Relaxed structures from a DFT study of the coincidence interface of Ru(0001) with Ti(0001)

They can include metastable forms and reference structures, such as a clean host or a free molecule. Learned potentials proposed many of the starting structures, and made any amorphous part.

A slab (Ru62Ti52), relaxed in r2SCAN with the first 13 atoms held:
114
Lattice="10.8168 0 0 -5.4084 9.3676 0 0 0 28.6043" pbc="T T F"
Ti 4.568 0.258 22.604
Ti 7.48 0.979 22.604
Ti -0.425 1.7 22.604
Ti 2.487 2.42 22.604
Ti 5.4 3.141 22.604
Ti 8.312 3.861 22.604
Ti 0.407 4.582 22.604
Ti 3.319 5.303 22.604
Ti 6.232 6.023 22.604
Ti -1.673 6.744 22.604
Ti 1.239 7.464 22.604
Ti 4.152 8.185 22.604
Ti -3.753 8.905 22.604
Ru -0.009 0.018 7.539
Ru 2.698 0.035 7.517
Ru 5.398 0.037 7.497
Ru 8.099 0.024 7.516
Ru 1.351 2.361 7.516
Ru 4.048 2.363 7.514
Ru 6.749 2.359 7.514
Ru 9.44 2.354 7.517
Ru -0.01 4.696 7.486
Ru 2.712 4.694 7.497
Ru 5.402 4.7 7.514
Ru 8.088 4.692 7.497
Ru -1.366 7.048 7.486
Ru 1.349 7.046 7.486
Ru 4.061 7.033 7.517
Ru 6.749 7.037 7.516
Ru -0.016 3.129 9.543
Ru -1.366 5.478 9.524
Ru 1.35 5.481 9.524
Ru -2.72 7.836 9.543
Ru -0.011 7.831 9.524
Ru 2.709 7.825 9.543
Ru 1.344 0.805 9.584
Ru 4.048 0.796 9.572
Ru 6.751 0.784 9.579
Ru 9.45 0.797 9.584
Ru 2.683 3.149 9.579
Ru 5.4 3.141 9.559
Ru 8.106 3.143 9.572
Ru 4.045 5.484 9.572
Ru 6.765 5.489 9.579
Ru 5.404 7.821 9.584
Ru -0.004 4.723 11.588
Ru -1.345 7.029 11.588
Ru 1.322 7.038 11.588
Ru -0.009 0.018 11.711
Ru 2.7 0.024 11.695
Ru 6.738 2.342 11.656
Ru 1.324 2.387 11.686
Ru 4.038 2.381 11.656
Ru 9.449 2.361 11.695
Ru -2.673 4.713 11.686
Ru 2.666 4.731 11.686
Ru 5.422 4.7 11.656
Ru -4.032 7.047 11.686
Ru 4.051 7.037 11.695
Ru -0.019 9.346 11.686
Ru 2.682 9.356 11.686
Ru -0.009 6.263 13.737
Ru 5.4 3.141 13.801
Ru 6.774 0.745 13.866
Ru 1.345 0.822 13.882
Ru 9.435 0.789 13.882
Ru 4.063 0.906 13.852
Ru 2.637 3.148 13.866
Ru 8.004 3.101 13.852
Ru -0.119 3.361 13.854
Ru 4.132 5.416 13.852
Ru 6.787 5.529 13.866
Ru 2.56 7.619 13.854
Ru -2.467 7.81 13.854
Ru 5.419 7.811 13.882
Ti -1.438 5.107 15.305
Ti 1.707 5.604 15.305
Ti -0.296 8.079 15.305
Ti -0.009 0.018 15.945
Ti 2.891 0.638 15.931
Ti 5.909 1.545 15.937
Ti 8.821 2.219 15.931
Ti 0.889 2.775 15.923
Ti 3.763 3.497 15.937
Ti 6.526 4.38 15.937
Ti 4.487 6.565 15.931
Ti -3.479 7.23 15.923
Ti 2.564 8.785 15.923
Ti 0.366 4.625 18.019
Ti -1.615 6.758 18.019
Ti 1.223 7.407 18.019
Ti 4.64 0.181 18.094
Ti 8.343 3.963 18.094
Ti 3.216 5.278 18.094
Ti 7.499 1.027 18.21
Ti -0.432 1.682 18.202
Ti 2.52 2.38 18.21
Ti 5.4 3.141 18.217
Ti 6.181 6.015 18.21
Ti 4.171 8.187 18.202
Ti -3.765 8.921 18.202
Ti -1.242 5.078 20.421
Ti 1.635 5.788 20.421
Ti -0.419 7.924 20.421
Ti -0.009 0.018 20.509
Ti 2.927 0.742 20.492
Ti 5.774 1.442 20.498
Ti 8.713 2.199 20.492
Ti 0.818 2.946 20.472
Ti 3.741 3.666 20.498
Ti 6.684 4.314 20.498
Ti 4.559 6.481 20.492
Ti -3.295 7.206 20.472
Ti 2.451 8.638 20.472

A slab (Ru64Ti52), relaxed in r2SCAN with the first 13 atoms held:
116
Lattice="10.8168 0 0 -5.4084 9.3676 0 0 0 28.6043" pbc="T T F"
Ti 9.153 0.48 22.604
Ti 1.248 1.201 22.604
Ti 4.16 1.922 22.604
Ti 7.073 2.642 22.604
Ti -0.832 3.363 22.604
Ti 2.08 4.083 22.604
Ti 4.992 4.804 22.604
Ti -2.912 5.524 22.604
Ti 0 6.245 22.604
Ti 2.912 6.966 22.604
Ti 5.824 7.686 22.604
Ti -2.08 8.407 22.604
Ti 0.832 9.127 22.604
Ru -0.457 2.065 7.362
Ru 2.253 2.062 7.362
Ru 4.96 2.061 7.368
Ru 7.66 2.065 7.367
Ru -1.806 4.41 7.364
Ru 0.901 4.409 7.362
Ru 3.606 4.406 7.364
Ru 6.311 4.4 7.376
Ru 2.25 6.748 7.368
Ru 4.947 6.748 7.375
Ru -3.154 6.756 7.375
Ru -0.453 6.754 7.368
Ru -4.512 9.088 7.363
Ru -1.806 9.09 7.366
Ru 0.899 9.091 7.379
Ru 3.598 9.088 7.367
Ru 2.245 0.489 9.414
Ru 4.955 0.501 9.436
Ru 7.657 0.505 9.435
Ru 10.35 0.492 9.412
Ru 0.899 2.846 9.396
Ru 3.62 2.841 9.414
Ru 6.31 2.845 9.433
Ru 9.002 2.858 9.416
Ru -0.457 5.204 9.415
Ru 2.265 5.19 9.418
Ru 4.96 5.183 9.43
Ru 7.659 5.194 9.429
Ru -1.807 7.532 9.433
Ru 0.899 7.53 9.436
Ru 3.599 7.526 9.433
Ru 6.299 7.526 9.429
Ru 2.262 2.048 11.48
Ru -0.473 2.067 11.481
Ru 4.968 2.067 11.545
Ru 7.671 2.082 11.542
Ru -1.801 4.429 11.521
Ru 0.907 4.423 11.483
Ru 3.616 4.389 11.523
Ru 6.321 4.405 11.548
Ru 2.256 6.732 11.545
Ru 4.942 6.736 11.546
Ru -3.167 6.765 11.545
Ru -0.462 6.758 11.547
Ru -4.533 9.086 11.518
Ru -1.825 9.093 11.541
Ru 3.596 9.081 11.544
Ru 0.898 9.091 11.552
Ru 0.906 2.844 13.51
Ru 2.16 0.488 13.712
Ru 4.944 0.457 13.714
Ru 7.621 0.533 13.714
Ru 10.278 0.58 13.701
Ru 3.585 2.738 13.713
Ru 9.05 2.935 13.721
Ru 2.301 5.12 13.728
Ru 4.973 5.146 13.713
Ru -0.353 5.221 13.715
Ru 7.682 5.234 13.714
Ru 0.932 7.546 13.711
Ru 6.245 7.534 13.716
Ru 6.325 2.838 13.778
Ru -1.809 7.549 13.775
Ru 3.574 7.529 13.777
Ti 0.824 2.886 15.783
Ti 3.829 3.681 15.833
Ti 6.719 4.307 15.805
Ti -1.344 5.061 15.83
Ti 4.569 6.432 15.806
Ti -3.31 7.242 15.809
Ti 5.475 9.24 15.833
Ti 3.044 0.761 15.869
Ti 5.857 1.438 15.851
Ti 8.732 2.029 15.865
Ti 1.594 5.824 15.868
Ti -0.398 7.929 15.858
Ti 2.516 8.614 15.859
Ti 9.174 0.463 18.141
Ti 1.234 1.187 18.105
Ti 4.184 1.927 18.146
Ti 7.086 2.65 18.13
Ti -0.821 3.386 18.109
Ti 2.111 4.058 18.108
Ti 5.025 4.796 18.14
Ti -2.912 5.54 18.141
Ti -0.001 6.239 18.14
Ti 2.937 6.948 18.13
Ti 5.824 7.657 18.14
Ti -2.082 8.397 18.127
Ti 0.846 9.124 18.108
Ti 2.904 0.72 20.476
Ti 5.832 1.441 20.482
Ti 8.745 2.169 20.476
Ti 0.835 2.88 20.46
Ti 3.747 3.607 20.478
Ti 6.657 4.323 20.479
Ti -1.25 5.039 20.478
Ti 1.672 5.754 20.477
Ti 4.584 6.485 20.48
Ti -3.325 7.2 20.48
Ti -0.416 7.928 20.481
Ti 2.499 8.641 20.482
Ti -5.4 9.363 20.477

A slab (Ru63Ti52), relaxed in r2SCAN with the first 13 atoms held:
115
Lattice="10.8168 0 0 -5.4084 9.3676 0 0 0 28.6043" pbc="T T F"
Ti 4.563 0.255 22.604
Ti 7.475 0.976 22.604
Ti -0.43 1.696 22.604
Ti 2.482 2.417 22.604
Ti 5.395 3.138 22.604
Ti 8.307 3.858 22.604
Ti 0.402 4.579 22.604
Ti 3.314 5.299 22.604
Ti 6.227 6.02 22.604
Ti -1.678 6.741 22.604
Ti 1.234 7.461 22.604
Ti 4.147 8.182 22.604
Ti -3.758 8.902 22.604
Ru 0.819 1.334 7.409
Ru 3.521 1.335 7.416
Ru 6.222 1.336 7.414
Ru 8.93 1.338 7.416
Ru -0.536 3.678 7.409
Ru 2.172 3.68 7.409
Ru 4.87 3.68 7.405
Ru 7.576 3.68 7.402
Ru -1.885 6.015 7.405
Ru 0.82 6.02 7.416
Ru 3.526 6.022 7.402
Ru 6.227 6.02 7.4
Ru -3.238 8.358 7.402
Ru -0.532 8.358 7.414
Ru 2.173 8.366 7.414
Ru 4.879 8.365 7.405
Ru 6.217 4.449 9.448
Ru -3.225 6.797 9.448
Ru 4.872 6.814 9.448
Ru -0.536 2.115 9.471
Ru 2.173 2.116 9.471
Ru 4.868 2.108 9.469
Ru 7.569 2.108 9.472
Ru -1.885 4.444 9.458
Ru 0.818 4.462 9.471
Ru 3.51 4.465 9.458
Ru -0.523 6.799 9.469
Ru 2.168 6.814 9.472
Ru -1.873 9.138 9.472
Ru 0.818 9.142 9.464
Ru -4.578 9.15 9.458
Ru 3.518 9.152 9.469
Ru 4.85 3.679 11.548
Ru 7.554 3.673 11.548
Ru -1.874 5.998 11.548
Ru 3.531 6.044 11.548
Ru 6.227 6.02 11.525
Ru -3.222 8.343 11.548
Ru 4.888 8.383 11.548
Ru 0.82 1.333 11.57
Ru 3.525 1.311 11.591
Ru 6.201 1.302 11.587
Ru 8.908 1.347 11.591
Ru -0.538 3.679 11.57
Ru 2.173 3.681 11.57
Ru 0.839 6.035 11.591
Ru -0.491 8.357 11.587
Ru 2.153 8.401 11.587
Ru -1.939 4.36 13.744
Ru 6.119 4.489 13.679
Ru 3.464 4.554 13.744
Ru -3.21 6.692 13.679
Ru 4.955 6.879 13.679
Ru -4.478 9.146 13.744
Ru -0.501 2.124 13.755
Ru 2.148 2.141 13.755
Ru 7.493 2.116 13.765
Ru 4.79 2.153 13.767
Ru 0.808 4.427 13.755
Ru -0.523 6.709 13.767
Ru 2.213 6.875 13.765
Ru -1.842 9.068 13.765
Ru 3.596 9.197 13.767
Ti 2.904 0.833 15.802
Ti 5.882 1.468 15.784
Ti 8.804 2.123 15.802
Ti 1.563 5.736 15.802
Ti -0.476 7.998 15.784
Ti 2.456 8.594 15.784
Ti 0.818 2.897 15.931
Ti 3.835 3.546 15.865
Ti 6.813 4.287 15.864
Ti -1.252 5.186 15.865
Ti 4.433 6.379 15.864
Ti -3.382 7.394 15.864
Ti 5.28 9.328 15.865
Ti 4.561 0.264 18.087
Ti 7.482 0.973 18.087
Ti 5.416 3.135 18.124
Ti 8.351 3.827 18.144
Ti 3.265 5.277 18.144
Ti 6.227 6.02 18.113
Ti -1.686 6.761 18.124
Ti 1.228 7.456 18.087
Ti 4.133 8.164 18.124
Ti -3.753 8.956 18.144
Ti -0.441 1.668 18.161
Ti 2.512 2.421 18.161
Ti 0.383 4.603 18.161
Ti 10.807 0.012 20.485
Ti 2.908 0.725 20.478
Ti 5.807 1.45 20.468
Ti 8.709 2.174 20.478
Ti 0.818 2.897 20.486
Ti 3.731 3.622 20.485
Ti 6.647 4.347 20.476
Ti -1.266 5.057 20.485
Ti 1.655 5.794 20.478
Ti 4.567 6.492 20.476
Ti -3.351 7.221 20.476
Ti -0.423 7.941 20.468
Ti 2.479 8.668 20.468

A slab (Ru64Ti52), relaxed in r2SCAN with the first 13 atoms held:
116
Lattice="10.8168 0 0 -5.4084 9.3676 0 0 0 28.6043" pbc="T T F"
Ti 4.568 0.258 22.604
Ti 7.481 0.978 22.604
Ti -0.424 1.699 22.604
Ti 2.488 2.419 22.604
Ti 5.4 3.14 22.604
Ti 8.313 3.86 22.604
Ti 0.408 4.581 22.604
Ti 3.32 5.302 22.604
Ti 6.232 6.022 22.604
Ti -1.672 6.743 22.604
Ti 1.24 7.463 22.604
Ti 4.152 8.184 22.604
Ti -3.752 8.905 22.604
Ru 0.825 1.338 7.374
Ru 3.522 1.335 7.373
Ru 6.228 1.34 7.381
Ru 8.937 1.345 7.373
Ru -0.529 3.68 7.374
Ru 2.176 3.681 7.374
Ru 4.876 3.678 7.37
Ru 7.583 3.68 7.368
Ru -1.876 6.02 7.37
Ru 0.83 6.018 7.373
Ru 3.528 6.024 7.368
Ru 6.232 6.022 7.37
Ru -3.231 8.363 7.368
Ru -0.527 8.359 7.381
Ru 2.18 8.367 7.381
Ru 4.88 8.369 7.37
Ru -0.531 2.118 9.434
Ru 2.178 2.117 9.434
Ru 4.87 2.111 9.431
Ru 7.579 2.116 9.435
Ru -1.88 4.45 9.426
Ru 0.825 4.464 9.434
Ru 3.519 4.466 9.426
Ru 6.223 4.452 9.415
Ru -3.22 6.799 9.415
Ru -0.516 6.798 9.431
Ru 2.176 6.809 9.435
Ru 4.878 6.815 9.415
Ru -1.875 9.142 9.435
Ru 0.824 9.145 9.434
Ru -4.575 9.15 9.426
Ru 3.527 9.157 9.431
Ru 0.824 1.336 11.541
Ru -0.53 3.681 11.541
Ru 2.178 3.681 11.541
Ru 4.859 3.668 11.519
Ru 7.564 3.676 11.524
Ru -1.859 6.01 11.519
Ru 3.535 6.042 11.524
Ru 6.232 6.022 11.497
Ru -3.218 8.349 11.524
Ru 4.88 8.389 11.519
Ru 3.519 1.316 11.552
Ru 6.214 1.338 11.551
Ru 8.922 1.358 11.552
Ru 0.848 6.025 11.552
Ru -0.518 8.349 11.551
Ru 2.185 8.38 11.551
Ru 6.125 4.489 13.646
Ru -3.203 6.696 13.646
Ru 4.958 6.882 13.646
Ru -0.502 2.121 13.731
Ru 2.161 2.141 13.731
Ru 4.812 2.126 13.739
Ru -1.909 4.39 13.713
Ru 0.813 4.437 13.731
Ru 3.481 4.522 13.713
Ru -0.499 6.74 13.739
Ru 0.824 9.145 13.706
Ru -4.508 9.155 13.713
Ru 3.568 9.201 13.739
Ru 7.513 2.14 13.752
Ru 2.23 6.855 13.752
Ru -1.862 9.072 13.752
Ti 2.907 0.827 15.816
Ti 5.884 1.43 15.826
Ti 8.804 2.133 15.816
Ti 3.828 3.558 15.848
Ti 6.819 4.292 15.838
Ti -1.248 5.172 15.848
Ti 1.578 5.74 15.816
Ti 4.441 6.379 15.838
Ti -3.379 7.395 15.838
Ti -0.433 8.017 15.826
Ti 2.429 8.62 15.826
Ti 5.3 9.337 15.848
Ti 0.824 2.9 15.884
Ti 4.563 0.271 18.11
Ti 7.494 0.976 18.11
Ti -0.423 1.672 18.145
Ti 2.511 2.433 18.145
Ti 5.415 3.156 18.12
Ti 8.347 3.83 18.14
Ti 0.385 4.594 18.145
Ti 3.276 5.287 18.14
Ti 6.232 6.022 18.097
Ti -1.693 6.748 18.12
Ti 1.231 7.452 18.11
Ti 4.159 8.163 18.12
Ti -3.743 8.95 18.14
Ti -0.01 0.016 20.482
Ti 2.904 0.734 20.481
Ti 5.815 1.46 20.474
Ti 8.725 2.182 20.481
Ti 0.824 2.9 20.481
Ti 3.739 3.619 20.482
Ti 6.65 4.349 20.472
Ti -1.257 5.064 20.482
Ti 1.66 5.784 20.481
Ti 4.575 6.497 20.472
Ti -3.344 7.22 20.472
Ti -0.425 7.941 20.474
Ti 2.491 8.665 20.474

A slab (Ru64Ti52), relaxed in r2SCAN with the first 13 atoms held:
116
Lattice="10.8168 0 0 -5.4084 9.3676 0 0 0 28.6043" pbc="T T F"
Ti 4.572 0.253 22.604
Ti 7.484 0.974 22.604
Ti -0.421 1.694 22.604
Ti 2.491 2.415 22.604
Ti 5.404 3.135 22.604
Ti 8.316 3.856 22.604
Ti 0.411 4.577 22.604
Ti 3.324 5.297 22.604
Ti 6.236 6.018 22.604
Ti -1.669 6.738 22.604
Ti 1.243 7.459 22.604
Ti 4.156 8.18 22.604
Ti -3.749 8.9 22.604
Ru 0.738 1.411 7.372
Ru 3.436 1.408 7.373
Ru 6.141 1.411 7.383
Ru 8.851 1.418 7.374
Ru 4.788 3.749 7.371
Ru -0.616 3.752 7.374
Ru 2.09 3.752 7.376
Ru 7.496 3.752 7.368
Ru -1.963 6.091 7.369
Ru 0.743 6.091 7.373
Ru 3.441 6.095 7.368
Ru 6.145 6.094 7.37
Ru -3.317 8.436 7.368
Ru -0.612 8.431 7.379
Ru 2.093 8.437 7.381
Ru 4.794 8.44 7.37
Ru -0.616 2.191 9.433
Ru 2.092 2.189 9.434
Ru 4.785 2.185 9.433
Ru 7.492 2.19 9.435
Ru -1.968 4.522 9.426
Ru 0.738 4.536 9.435
Ru 3.434 4.537 9.43
Ru 6.135 4.523 9.418
Ru -3.31 6.87 9.411
Ru -0.602 6.869 9.429
Ru 2.089 6.879 9.435
Ru 4.788 6.887 9.414
Ru -4.662 9.224 9.423
Ru -1.958 9.214 9.434
Ru 0.739 9.216 9.434
Ru 3.44 9.23 9.431
Ru 0.738 1.409 11.54
Ru 8.838 1.432 11.549
Ru 4.774 3.737 11.529
Ru 7.476 3.749 11.525
Ru -0.619 3.754 11.542
Ru 2.091 3.751 11.544
Ru -1.948 6.082 11.513
Ru 3.448 6.113 11.528
Ru 6.138 6.094 11.495
Ru -3.304 8.423 11.517
Ru -0.599 8.419 11.547
Ru 2.101 8.449 11.55
Ru 4.795 8.462 11.516
Ru 3.435 1.387 11.55
Ru 6.131 1.408 11.555
Ru 0.76 6.098 11.554
Ru -3.303 6.776 13.616
Ru -0.581 2.2 13.739
Ru 2.088 2.207 13.734
Ru 4.74 2.185 13.744
Ru 7.435 2.213 13.744
Ru -2 4.475 13.717
Ru 0.729 4.506 13.722
Ru 3.392 4.587 13.718
Ru 6.032 4.569 13.671
Ru -0.598 6.8 13.748
Ru 4.854 6.959 13.65
Ru -1.939 9.133 13.744
Ru -4.583 9.228 13.706
Ru 0.749 9.21 13.708
Ru 3.485 9.279 13.728
Ru 2.139 6.918 13.765
Ti 2.896 0.839 15.82
Ti 5.869 1.438 15.822
Ti 8.776 2.139 15.81
Ti 3.824 3.572 15.841
Ti 6.806 4.284 15.837
Ti 1.569 5.739 15.824
Ti 4.465 6.365 15.845
Ti -3.363 7.398 15.83
Ti -0.427 8.028 15.826
Ti 2.429 8.612 15.828
Ti 5.273 9.338 15.845
Ti 0.826 2.897 15.883
Ti -1.244 5.142 15.86
Ti 4.563 0.266 18.11
Ti 7.495 0.971 18.103
Ti -0.427 1.674 18.141
Ti 2.513 2.432 18.147
Ti 5.412 3.153 18.117
Ti 8.338 3.827 18.144
Ti 0.386 4.585 18.148
Ti 3.277 5.283 18.14
Ti 6.235 6.019 18.097
Ti -1.688 6.745 18.118
Ti 1.233 7.45 18.118
Ti 4.159 8.158 18.123
Ti -3.745 8.947 18.132
Ti -0.005 0.013 20.479
Ti 2.906 0.728 20.481
Ti 5.818 1.457 20.473
Ti 8.728 2.177 20.481
Ti 0.825 2.894 20.482
Ti 3.74 3.614 20.483
Ti 6.649 4.345 20.473
Ti -1.256 5.062 20.483
Ti 1.663 5.779 20.483
Ti 4.575 6.493 20.473
Ti -3.341 7.217 20.469
Ti -0.421 7.937 20.474
Ti 2.493 8.661 20.475

A periodic cell (Ru96Ti52), relaxed in r2SCAN with the first 29 atoms held:
148
Lattice="10.8168 0 0 -5.4084 9.3676 0 -5.4084 3.1225 21.8611" pbc="T T T"
Ru 4.954 3.652 1.037
Ru 7.654 3.672 1.047
Ru 3.495 5.963 1.047
Ru -1.892 6.091 1.037
Ru 4.828 8.311 1.037
Ru -3.259 8.419 1.047
Ru 6.338 1.308 1.13
Ru 8.983 1.276 1.069
Ru 0.834 1.362 1.053
Ru 3.561 1.401 1.069
Ru -0.504 3.656 1.053
Ru 2.152 3.668 1.053
Ru 0.755 6.01 1.069
Ru 6.236 6.018 1.081
Ru 2.106 8.284 1.13
Ru -0.554 8.462 1.13
Ti -4.581 6.018 20.723
Ti 5.49 3.174 20.804
Ti -2.504 3.745 20.779
Ti 0.239 4.628 20.782
Ti 3.228 5.356 20.779
Ti -1.746 6.794 20.804
Ti 1.175 7.486 20.792
Ti -6.671 8.086 20.804
Ti -3.651 8.954 20.779
Ti -0.779 9.666 20.792
Ti -8.731 10.269 20.792
Ti -5.788 10.888 20.782
Ti -2.787 11.906 20.782
Ru -0.526 2.113 3.217
Ru 2.182 2.115 3.217
Ru 4.905 2.117 3.238
Ru 7.611 2.124 3.245
Ru 3.545 4.439 3.208
Ru -1.868 4.478 3.208
Ru 0.826 4.459 3.217
Ru 6.254 4.455 3.205
Ru -3.237 6.815 3.205
Ru -0.537 6.816 3.238
Ru 2.176 6.774 3.245
Ru 4.873 6.784 3.205
Ru -4.604 9.138 3.208
Ru 3.523 9.121 3.238
Ru -1.897 9.156 3.245
Ru 0.827 9.141 3.261
Ru 0.827 1.335 5.331
Ru 3.527 1.343 5.335
Ru 8.949 1.334 5.335
Ru -0.524 3.676 5.331
Ru 2.179 3.675 5.331
Ru 4.887 3.68 5.326
Ru 7.597 3.684 5.332
Ru -1.882 6.019 5.326
Ru 0.822 6.01 5.335
Ru 3.534 6.006 5.332
Ru 6.236 6.018 5.334
Ru -3.241 8.364 5.332
Ru 4.885 8.355 5.326
Ru 6.242 1.342 5.353
Ru -0.535 8.362 5.353
Ru 2.183 8.35 5.353
Ru -0.524 2.116 7.491
Ru 2.178 2.115 7.491
Ru 4.874 2.107 7.49
Ru 7.584 2.111 7.496
Ru -1.873 4.448 7.486
Ru 6.229 4.449 7.469
Ru 0.828 4.456 7.491
Ru 3.522 4.457 7.486
Ru -3.219 6.797 7.469
Ru -0.513 6.795 7.49
Ru 2.178 6.804 7.496
Ru 4.88 6.808 7.469
Ru -4.576 9.149 7.486
Ru -1.872 9.14 7.496
Ru 0.827 9.141 7.488
Ru 3.529 9.153 7.49
Ru -3.25 3.674 9.583
Ru -0.527 3.676 9.605
Ru 2.18 3.678 9.605
Ru 4.861 3.667 9.576
Ru -4.581 6.018 9.561
Ru -1.857 6.003 9.576
Ru 0.85 6.021 9.614
Ru 3.54 6.037 9.583
Ru -3.217 8.343 9.583
Ru -0.517 8.344 9.617
Ru -5.93 8.385 9.576
Ru 2.19 8.375 9.617
Ru -7.299 10.72 9.614
Ru -4.58 10.7 9.605
Ru -1.886 10.681 9.614
Ru 0.809 10.703 9.617
Ru 6.133 4.483 11.692
Ru -3.2 6.697 11.692
Ru -5.86 6.874 11.692
Ru 0.827 9.141 11.741
Ru -0.497 2.123 11.769
Ru 2.159 2.135 11.769
Ru 4.817 2.119 11.775
Ru 7.518 2.138 11.785
Ru -1.906 4.39 11.753
Ru 0.82 4.429 11.769
Ru 3.488 4.515 11.753
Ru -0.495 6.739 11.775
Ru 2.235 6.848 11.785
Ru -4.509 9.149 11.753
Ru -1.862 9.068 11.785
Ru -7.249 9.196 11.775
Ti -2.009 2.12 13.879
Ti 3.834 3.558 13.904
Ti -3.993 4.286 13.901
Ti -1.25 5.168 13.904
Ti 1.573 5.739 13.879
Ti 4.442 6.375 13.901
Ti -3.375 7.393 13.901
Ti -0.431 8.012 13.89
Ti 2.434 8.616 13.89
Ti -5.511 9.328 13.904
Ti -2.491 10.195 13.879
Ti 0.479 10.794 13.89
Ti 0.827 2.895 13.96
Ti 2.51 2.435 16.226
Ti 5.415 3.146 16.182
Ti -2.464 3.822 16.203
Ti 0.385 4.583 16.226
Ti 3.275 5.283 16.203
Ti -4.581 6.018 16.158
Ti -1.684 6.744 16.182
Ti 1.236 7.451 16.179
Ti -6.658 8.164 16.182
Ti -3.738 8.949 16.203
Ti -0.84 9.632 16.179
Ti 2.087 10.339 16.179
Ti -5.821 11.036 16.226
Ti 0.827 2.895 18.525
Ti 3.788 3.631 18.48
Ti -4.138 4.33 18.457
Ti -1.29 5.092 18.48
Ti 1.648 5.767 18.5
Ti -6.264 6.478 18.457
Ti -3.341 7.245 18.457
Ti -0.432 7.942 18.504
Ti 2.495 8.649 18.504
Ti -5.425 9.331 18.48
Ti -2.504 10.117 18.5
Ti 0.419 10.831 18.504
Ti -7.478 11.538 18.5

A periodic cell (Ru95Ti52), relaxed in r2SCAN with the first 29 atoms held:
147
Lattice="10.8168 0 0 -5.4084 9.3676 0 -5.4084 3.1225 21.8611" pbc="T T T"
Ru 4.954 3.652 1.037
Ru 7.654 3.672 1.047
Ru 3.495 5.963 1.047
Ru -1.891 6.09 1.037
Ru 4.828 8.311 1.037
Ru -3.258 8.419 1.047
Ru 6.338 1.308 1.13
Ru 8.983 1.275 1.069
Ru 0.834 1.362 1.053
Ru 3.561 1.401 1.069
Ru -0.504 3.656 1.053
Ru 2.152 3.668 1.053
Ru 0.755 6.01 1.069
Ru 6.236 6.018 1.081
Ru 2.106 8.284 1.13
Ru -0.553 8.461 1.13
Ti -4.581 6.018 20.723
Ti 5.49 3.174 20.804
Ti -2.504 3.744 20.779
Ti 0.239 4.628 20.782
Ti 3.228 5.356 20.779
Ti -1.746 6.794 20.804
Ti 1.175 7.486 20.792
Ti -6.671 8.085 20.804
Ti -3.651 8.953 20.779
Ti -0.779 9.666 20.792
Ti -8.731 10.269 20.792
Ti -5.787 10.888 20.782
Ti -2.787 11.906 20.782
Ru -0.534 2.103 3.234
Ru 2.171 2.104 3.218
Ru 4.895 2.105 3.238
Ru 7.605 2.114 3.245
Ru 3.535 4.429 3.207
Ru 6.246 4.446 3.206
Ru -1.875 4.47 3.208
Ru 0.816 4.451 3.218
Ru -3.246 6.807 3.22
Ru -0.547 6.809 3.241
Ru 4.866 6.779 3.207
Ru -4.616 9.126 3.213
Ru -1.907 9.146 3.248
Ru 3.517 9.112 3.242
Ru 2.167 6.769 3.257
Ru 0.819 9.133 3.263
Ru 0.808 1.314 5.339
Ru 3.51 1.325 5.344
Ru 8.935 1.312 5.347
Ru -0.543 3.66 5.336
Ru 2.155 3.654 5.327
Ru 4.869 3.661 5.316
Ru 7.587 3.666 5.329
Ru -1.897 6.006 5.329
Ru 0.803 5.998 5.337
Ru 3.52 5.991 5.33
Ru 6.218 6.003 5.333
Ru 4.867 8.338 5.345
Ru -3.261 8.355 5.341
Ru 6.227 1.327 5.359
Ru -0.553 8.349 5.356
Ru 2.174 8.345 5.358
Ru -0.546 2.087 7.519
Ru 2.147 2.089 7.499
Ru 4.851 2.089 7.485
Ru 7.565 2.092 7.503
Ru -1.898 4.434 7.486
Ru 0.801 4.437 7.484
Ru 3.494 4.412 7.46
Ru 6.209 4.404 7.453
Ru -3.241 6.791 7.471
Ru -0.541 6.777 7.489
Ru 2.151 6.799 7.487
Ru 4.859 6.8 7.459
Ru -4.637 9.106 7.498
Ru -1.897 9.117 7.508
Ru 0.798 9.128 7.492
Ru 3.547 9.111 7.509
Ru -4.568 5.959 9.507
Ru 3.47 5.987 9.517
Ru 2.137 3.648 9.591
Ru 4.832 3.643 9.571
Ru -3.274 3.657 9.587
Ru -0.559 3.675 9.611
Ru -1.891 5.996 9.599
Ru 0.814 6.01 9.6
Ru -3.286 8.325 9.617
Ru -0.543 8.33 9.622
Ru 2.179 8.366 9.605
Ru -4.625 10.646 9.626
Ru -7.326 10.698 9.637
Ru -1.909 10.67 9.616
Ru 0.778 10.7 9.622
Ru 4.88 7.045 11.281
Ru 3.448 4.517 11.714
Ru 6.081 4.49 11.72
Ru -3.302 6.688 11.714
Ru 2.228 6.857 11.746
Ru 0.81 9.152 11.739
Ru -0.52 2.134 11.752
Ru 2.132 2.14 11.761
Ru 4.789 2.109 11.778
Ru 7.482 2.163 11.807
Ru -1.925 4.403 11.774
Ru 0.786 4.446 11.771
Ru -0.528 6.747 11.797
Ru -1.873 9.075 11.772
Ru -7.197 9.169 11.774
Ru -4.527 9.115 11.877
Ti 4.649 6.524 13.557
Ti -1.954 2.197 13.866
Ti 0.918 3.017 13.941
Ti 3.945 3.648 13.873
Ti -3.934 4.358 13.892
Ti -1.175 5.218 13.913
Ti 1.687 5.835 13.876
Ti -3.199 7.496 13.922
Ti -0.337 8.067 13.892
Ti 2.496 8.698 13.855
Ti -2.408 10.274 13.879
Ti 0.533 10.862 13.893
Ti -5.379 9.505 13.974
Ti 3.41 5.374 16.128
Ti -4.546 6.103 16.104
Ti -6.602 8.191 16.133
Ti 2.564 2.51 16.202
Ti 5.481 3.172 16.197
Ti -2.405 3.887 16.206
Ti 0.47 4.648 16.228
Ti -1.613 6.787 16.191
Ti 1.294 7.529 16.191
Ti -3.653 9.008 16.245
Ti -0.783 9.683 16.171
Ti -8.652 10.395 16.169
Ti -5.761 11.141 16.233
Ti -4.105 4.383 18.444
Ti -6.221 6.512 18.42
Ti 0.862 2.917 18.529
Ti 3.807 3.678 18.464
Ti -1.243 5.117 18.483
Ti 1.707 5.792 18.484
Ti -3.314 7.256 18.459
Ti -0.411 7.972 18.506
Ti 2.541 8.683 18.496
Ti -5.412 9.359 18.469
Ti -2.458 10.168 18.503
Ti 0.459 10.844 18.504
Ti -7.458 11.575 18.501
